Relaxed structures: Fm-3m KF(100) on Fm-3m BaO(100)

1 cell of KF(100) on 1 of BaO(100), with [01-1] along [011]; the film is strained by +4.5% and +4.5% in the plane and −1.5% along its normal. The learned potential PET-MAD placed the film on the substrate, for up to three pairs of terminations. DFT then relaxed up to 6 Å on each side of the interface, with the rest of the substrate held and the rest of the film rigid, and the same atoms of each slab alone.

The interface (7 Ba, 7 F, 7 K and 7 O atoms), relaxed in r2SCAN+rVV10:
28
Lattice="3.9007 0 0 0 3.9007 0 0 0 48" pbc="T T F"
Ba 3.9 3.9 6.543
O 1.946 1.942 6.681
O 3.893 0.004 9.214
Ba 1.953 1.954 9.273
Ba 0 0 12.053
O 1.95 1.95 12.053
O 0 0 14.811
Ba 1.95 1.95 14.811
Ba 0 0 17.569
O 1.95 1.95 17.569
Ba 1.954 1.95 20.334
O 0.004 0.001 20.371
O 1.958 1.95 23.033
Ba 0.006 0 23.074
F 0.013 0.001 25.82
K 1.962 1.951 25.796
F 1.97 1.95 28.426
K 0.019 3.9 28.419
K 1.971 1.949 31.024
F 0.021 3.899 31.024
F 1.971 1.949 33.623
K 0.021 3.899 33.623
K 1.971 1.949 36.221
F 0.021 3.899 36.221
K 0.031 0.007 38.827
F 1.968 1.95 38.84
K 1.971 1.949 41.431
F 0.021 3.897 41.412

The strained slab of Fm-3m KF(100) alone (7 F and 7 K atoms), relaxed in r2SCAN+rVV10:
14
Lattice="3.9007 0 0 0 3.9007 0 0 0 28.8" pbc="T T F"
K 1.979 1.946 6.594
F 0.029 3.897 6.612
F 1.978 1.947 9.189
K 0.029 3.897 9.2
K 1.979 1.946 11.8
F 0.029 3.897 11.8
F 1.979 1.946 14.398
K 0.029 3.897 14.398
K 1.979 1.946 16.996
F 0.029 3.897 16.996
K 0.039 0.004 19.602
F 1.976 1.948 19.616
K 1.979 1.946 22.206
F 0.029 3.894 22.187
